Relaxed crystal structures

Y2Zn2O5 (R-3m), relaxed in r2SCAN:
{"group": "R-3m", "cell": {"a": 3.552, "c": 34.027}, "sites": [["Y", "6c", 0, 0, 0.2119], ["Zn", "6c", 0, 0, 0.363], ["O", "3a", 0, 0, 0], ["O", "6c", 0, 0, 0.1417], ["O", "6c", 0, 0, 0.4155]]}

Y2Zn2O5 (Pna21), relaxed in r2SCAN:
{"group": "Pna2_1", "cell": {"a": 10.807, "b": 3.465, "c": 12.696}, "sites": [["Y", "4a", 0.2146, 0.2528, 0], ["Y", "4a", 0.0355, 0.2528, 0.3333], ["Zn", "4a", 0.9985, 0.7412, 0.1176], ["Zn", "4a", 0.2515, 0.7418, 0.2157], ["O", "4a", 0.169, 0.7545, 0.356], ["O", "4a", 0.324, 0.7549, 0.0676], ["O", "4a", 0.1251, 0.2621, 0.1667], ["O", "4a", 0.4261, 0.7455, 0.2656], ["O", "4a", 0.419, 0.2535, 0.4773]]}

Y2Zn2O5 (Pbcn), relaxed in r2SCAN:
{"group": "Pbcn", "cell": {"a": 14.597, "b": 5.699, "c": 5.81}, "sites": [["Y", "8d", 0.0648, 0.2477, 0.0231], ["Zn", "8d", 0.1994, 0.2941, 0.4279], ["O", "8d", 0.0845, 0.1146, 0.3947], ["O", "8d", 0.2059, 0.3925, 0.0801], ["O", "4c", 0, 0.5406, 0.25]]}

Y2Zn2O5 (C2/c), relaxed in r2SCAN:
{"group": "C2/c", "cell": {"a": 12.431, "b": 16.313, "c": 5.832, "beta": 119.81}, "sites": [["Y", "4e", 0, 0.0522, 0.25], ["Y", "4e", 0, 0.8342, 0.25], ["Y", "4e", 0, 0.2683, 0.25], ["Y", "4e", 0, 0.6211, 0.25], ["Zn", "8f", 0.2771, 0.0475, 0.233], ["Zn", "8f", 0.2805, 0.1457, 0.6954], ["O", "8f", 0.0993, 0.0561, 0.0193], ["O", "8f", 0.1046, 0.1582, 0.5224], ["O", "8f", 0.0985, 0.2742, 0.0246], ["O", "8f", 0.1285, 0.3638, 0.5252], ["O", "8f", 0.1666, 0.4481, 0.0437]]}

Y2Zn2O5 (Pca21), relaxed in r2SCAN:
{"group": "Pca2_1", "cell": {"a": 5.739, "b": 29.551, "c": 5.626}, "sites": [["Y", "4a", 0.0028, 0.1053, 0.027], ["Y", "4a", 0.4975, 0.0388, 0.9795], ["Y", "4a", 0.4889, 0.2504, 0.4978], ["Y", "4a", -0.0074, 0.1852, 0.4568], ["Zn", "4a", 0.5615, 0.3176, 0.9044], ["Zn", "4a", 0.4248, 0.3696, 0.4065], ["Zn", "4a", 0.5835, 0.4214, 0.9105], ["Zn", "4a", 0.4144, 0.4741, 0.4115], ["O", "4a", 0.8615, 0.1145, 0.4069], ["O", "4a", 0.6356, 0.0288, 0.6012], ["O", "4a", 0.2859, 0.0725, 0.2541], ["O", "4a", 0.3756, 0.2611, 0.8867], ["O", "4a", 0.1409, 0.1756, 0.0784], ["O", "4a", 0.7849, 0.2183, 0.7299], ["O", "4a", 0.6204, 0.3204, 0.5407], ["O", "4a", 0.3976, 0.3693, 0.0459], ["O", "4a", 0.5939, 0.4222, 0.5477], ["O", "4a", 0.4085, 0.4737, 0.0484]]}

Y2Zn2O5 (P-3m1), relaxed in r2SCAN:
{"group": "P-3m1", "cell": {"a": 3.609, "c": 10.147}, "sites": [["Y", "2d", "1/3", "2/3", 0.1454], ["Zn", "2d", "1/3", "2/3", 0.5971], ["O", "1a", 0, 0, 0], ["O", "2d", "1/3", "2/3", 0.3931], ["O", "2d", "1/3", "2/3", 0.798]]}

Y2O3 (C2/m), no spin, relaxed in r2SCAN:
{"group": "C2/m", "cell": {"a": 20.154, "b": 3.489, "c": 8.613, "beta": 137.07}, "sites": [["Y", "4i", 0.1906, 0, 0.2441], ["Y", "4i", 0.8647, 0, 0.217], ["Y", "4i", 0.5329, 0, 0.2525], ["O", "2a", 0, 0, 0], ["O", "4i", 0.6276, 0, 0.9729], ["O", "4i", 0.6746, 0, 0.3794], ["O", "4i", 0.2935, 0, 0.2103], ["O", "4i", 0.0291, 0, 0.4012]]}

Y2Zn2O5 (C2/m), relaxed in r2SCAN:
{"group": "C2/m", "cell": {"a": 13.311, "b": 3.487, "c": 5.463, "beta": 93.2}, "sites": [["Y", "4i", 0.1537, 0, 0.8386], ["Zn", "4i", 0.5499, 0, 0.2632], ["O", "2a", 0, 0, 0], ["O", "4i", 0.593, 0, 0.6166], ["O", "4i", 0.679, 0, 0.1126]]}

Y2Zn2O5 (P21/c), relaxed in r2SCAN:
{"group": "P2_1/c", "cell": {"a": 7.078, "b": 5.512, "c": 12.949, "beta": 105.65}, "sites": [["Y", "4e", 0.166, 0.1593, 0.3317], ["Y", "4e", 0.3338, 0.666, 0.1633], ["Zn", "4e", 0.0001, 0.7256, 0.4467], ["Zn", "4e", 0.4425, 0.7226, 0.444], ["O", "4e", 0.0401, 0.6139, 0.602], ["O", "4e", 0.1052, 0.0955, 0.6893], ["O", "4e", 0.2425, 0.5655, 0.9874], ["O", "4e", 0.4129, 0.5975, 0.8083], ["O", "4e", 0.4372, 0.121, 0.9022]]}

Y2Zn2O5 (Fdd2), relaxed in r2SCAN:
{"group": "Fdd2", "cell": {"a": 10.874, "b": 25.247, "c": 6.981}, "sites": [["Y", "16b", 0.3357, 0.9164, -0.0003], ["Y", "16b", 0.3389, 0.9173, 0.5], ["Zn", "16b", 0.3801, 0.0254, 0.2318], ["Zn", "16b", 0.3799, 0.0255, 0.7684], ["O", "16b", 0.2668, 0.003, -0.0004], ["O", "16b", 0.4468, 0.9503, 0.2508], ["O", "16b", 0.4472, 0.9502, 0.7488], ["O", "16b", 0.2053, 0.9049, 0.248], ["O", "16b", 0.2047, 0.9053, 0.7518]]}

Y2Zn2O5 (Pnma), relaxed in r2SCAN:
{"group": "Pnma", "cell": {"a": 6.186, "b": 11.184, "c": 7.262}, "sites": [["Y", "8d", 0.2456, 0.0275, 0.1215], ["Zn", "4c", 0.4168, 0.25, 0.8811], ["Zn", "4c", 0.4274, 0.25, 0.3591], ["O", "4c", 0.2563, 0.25, 0.119], ["O", "8d", 0.0598, 0.5868, 0.3517], ["O", "8d", 0.1097, 0.5865, 0.899]]}

Y2Zn2O5 (Pnma), relaxed in r2SCAN:
{"group": "Pnma", "cell": {"a": 5.649, "b": 14.671, "c": 5.476}, "sites": [["Y", "8d", 0.4241, 0.1139, 0.0087], ["Zn", "4a", 0, 0, 0], ["Zn", "4c", 0.9182, 0.25, 0.963], ["O", "8d", 0.3106, 0.9704, 0.1895], ["O", "8d", 0.0455, 0.1417, 0.1148], ["O", "4c", 0.5703, 0.25, 0.8779]]}

Y2O3 (R-3c), no spin, relaxed in r2SCAN:
{"group": "R-3c", "cell": {"a": 5.784, "c": 15.078}, "sites": [["Y", "12c", 0, 0, 0.3583], ["O", "18e", 0.2927, 0, 0.25]]}

Y2Zn2O5 (P21/c), relaxed in r2SCAN:
{"group": "P2_1/c", "cell": {"a": 27.993, "b": 5.732, "c": 6.099, "beta": 93.72}, "sites": [["Y", "4e", 0.0424, 0.0037, 0.2161], ["Y", "4e", 0.1068, 0.5039, 0.2857], ["Y", "4e", 0.192, 0.0093, 0.2142], ["Y", "4e", 0.2558, 0.5179, 0.2892], ["Zn", "4e", 0.3366, 0.2386, 0.6441], ["Zn", "4e", 0.3649, 0.7007, 0.9582], ["Zn", "4e", 0.4342, 0.1923, 0.9698], ["Zn", "4e", 0.4664, 0.6938, 0.2338], ["O", "4e", 0.0311, 0.6493, 0.3569], ["O", "4e", 0.0746, 0.205, 0.5021], ["O", "4e", 0.1189, 0.6408, 0.6502], ["O", "4e", 0.1797, 0.1431, 0.8526], ["O", "4e", 0.2222, 0.7068, 0.9973], ["O", "4e", 0.269, 0.1723, 0.1227], ["O", "4e", 0.3305, 0.6202, 0.2261], ["O", "4e", 0.3737, 0.1442, 0.3983], ["O", "4e", 0.4282, 0.6541, 0.4997], ["O", "4e", 0.472, 0.1548, 0.7052]]}

Y2Zn2O5 (Pc), relaxed in r2SCAN:
{"group": "Pc", "cell": {"a": 29.581, "b": 5.744, "c": 5.611, "beta": 91.58}, "sites": [["Y", "2a", 0.0325, 0.2573, 0.026], ["Y", "2a", 0.9666, 0.759, 0.9723], ["Y", "2a", 0.1782, 0.7495, 0.5225], ["Y", "2a", 0.1123, 0.2467, 0.469], ["Y", "2a", 0.3245, 0.2536, 0.0151], ["Y", "2a", 0.2586, 0.7505, 0.9616], ["Y", "2a", 0.4697, 0.7387, 0.5064], ["Y", "2a", 0.4045, 0.2423, 0.4564], ["Zn", "2a", 0.5369, 0.8117, 0.9234], ["Zn", "2a", 0.5889, 0.6747, 0.4324], ["Zn", "2a", 0.6408, 0.8336, 0.9438], ["Zn", "2a", 0.6934, 0.6642, 0.4524], ["Zn", "2a", 0.7452, 0.8359, 0.9599], ["Zn", "2a", 0.7979, 0.6661, 0.4668], ["Zn", "2a", 0.8497, 0.8266, 0.9716], ["Zn", "2a", 0.9025, 0.6912, 0.4701], ["O", "2a", 0.0416, 0.1103, 0.41], ["O", "2a", 0.9561, 0.872, 0.5834], ["O", "2a", -0.0002, 0.5351, 0.2477], ["O", "2a", 0.1882, 0.6155, 0.9064], ["O", "2a", 0.103, 0.3886, 0.0883], ["O", "2a", 0.1453, 0.0344, 0.7463], ["O", "2a", 0.334, 0.111, 0.3956], ["O", "2a", 0.2487, 0.8846, 0.5779], ["O", "2a", 0.2914, 0.5343, 0.2379], ["O", "2a", 0.4805, 0.6261, 0.8984], ["O", "2a", 0.395, 0.3909, 0.0759], ["O", "2a", 0.4377, 0.0343, 0.7341], ["O", "2a", 0.5397, 0.8701, 0.559], ["O", "2a", 0.5888, 0.6478, 0.0713], ["O", "2a", 0.6416, 0.8438, 0.5807], ["O", "2a", 0.6931, 0.6587, 0.0887], ["O", "2a", 0.7456, 0.8413, 0.5964], ["O", "2a", 0.7973, 0.6568, 0.1031], ["O", "2a", 0.8498, 0.8499, 0.6085], ["O", "2a", 0.9004, 0.6357, 0.1127]]}

Y2Zn2O5 (Pnma), relaxed in r2SCAN:
{"group": "Pnma", "cell": {"a": 23.703, "b": 3.422, "c": 5.878}, "sites": [["Y", "4c", 0.0216, 0.25, 0.2457], ["Y", "4c", 0.1099, 0.25, 0.6546], ["Zn", "4c", 0.2613, 0.25, 0.306], ["Zn", "4c", 0.3457, 0.25, 0.655], ["O", "4c", 0.0346, 0.25, 0.8733], ["O", "4c", 0.1267, 0.25, 0.2704], ["O", "4c", 0.2597, 0.25, 0.6562], ["O", "4c", 0.3457, 0.25, 0.3107], ["O", "4c", 0.4484, 0.25, 0.9926]]}
